Relaxed point defects in Pb2GeO4 (P42/mbc)

Each is one defect in a periodic cell, named by the atoms that it adds and removes. Nearby atoms may have rearranged, and its site needn't be the most stable one. Unless it was free, the lattice is the bulk crystal's, which may come from another functional.

One O vacancy (Ge12O47Pb24), relaxed in r2SCAN+rVV10:
83
Lattice="0 8.534 5.878 8.534 0 5.878 17.0681 17.0681 5.878" pbc="T T T"
Pb 2.911 3.067 2.915
Pb 5.59 5.459 2.891
O 3.05 7.155 4.248
O 5.608 1.274 4.417
Ge 8.463 4.192 4.417
O 7.129 5.526 4.429
O 9.291 5.146 5.849
Pb 3.095 5.605 5.798
O 5.104 7.558 5.841
O 3.443 9.488 5.808
Pb 14.057 11.595 5.779
Pb 15.908 15.7 5.776
O 7.655 3.216 5.896
Pb 7.393 7.146 5.858
O 12.044 9.601 5.943
O 7.726 11.843 5.889
Pb 11.624 14.129 5.897
Pb 9.73 9.91 5.95
Pb 11.539 5.759 6.177
O 9.84 2.883 7.331
Ge 8.497 4.196 7.342
O 7.206 5.572 7.349
Ge 4.272 8.522 7.318
O 5.559 9.858 7.334
O 14.339 10.062 7.342
O 9.918 11.568 7.33
Ge 13.06 8.813 7.353
Ge 8.527 12.815 7.355
O 7.255 14.187 7.38
O 15.782 14.169 7.355
O 11.452 15.715 7.399
Ge 12.777 17.042 7.37
Pb 10.019 7.296 8.541
O 11.889 9.325 8.692
O 9.465 5.024 8.82
O 5.252 7.704 8.799
O 13.873 7.797 8.756
Pb 7.202 9.661 8.786
O 7.5 11.99 8.775
O 16.106 12.034 8.823
O 18.073 13.63 8.833
Pb 14.129 13.955 8.792
Pb 18.426 15.919 8.795
O 20.344 17.846 8.804
O 11.788 17.875 8.848
Pb 15.716 18.182 8.81
O 16.056 20.462 8.812
Pb 15.851 9.791 8.924
O 9.508 13.569 8.873
Pb 9.859 15.867 8.891
O 13.732 16.238 8.885
Pb 11.395 11.729 8.95
Ge 12.84 8.533 10.247
O 9.697 11.308 10.227
O 14.112 9.922 10.252
O 18.372 11.468 10.294
Ge 17.069 12.829 10.297
O 15.702 14.126 10.297
O 20.016 15.711 10.275
Ge 21.336 17.036 10.289
Ge 12.768 17.099 10.324
O 14.14 18.383 10.316
O 18.391 19.968 10.281
Ge 17.059 21.307 10.27
O 15.634 22.537 10.316
O 11.403 15.835 10.448
O 17.86 13.834 11.747
Pb 15.927 15.735 11.739
O 17.872 22.334 11.72
Pb 9.681 9.762 11.767
Pb 13.93 11.501 11.769
O 22.12 16.049 11.782
O 20.512 18.02 11.761
Pb 18.228 18.412 11.792
Pb 22.449 19.95 11.753
O 16.303 20.34 11.772
O 13.565 16.156 11.891
O 18.434 20.052 13.223
Ge 17.101 21.378 13.225
O 20.011 24.269 13.168
O 22.624 18.367 13.252
Pb 22.631 22.49 14.637
Pb 20.002 20.173 14.732
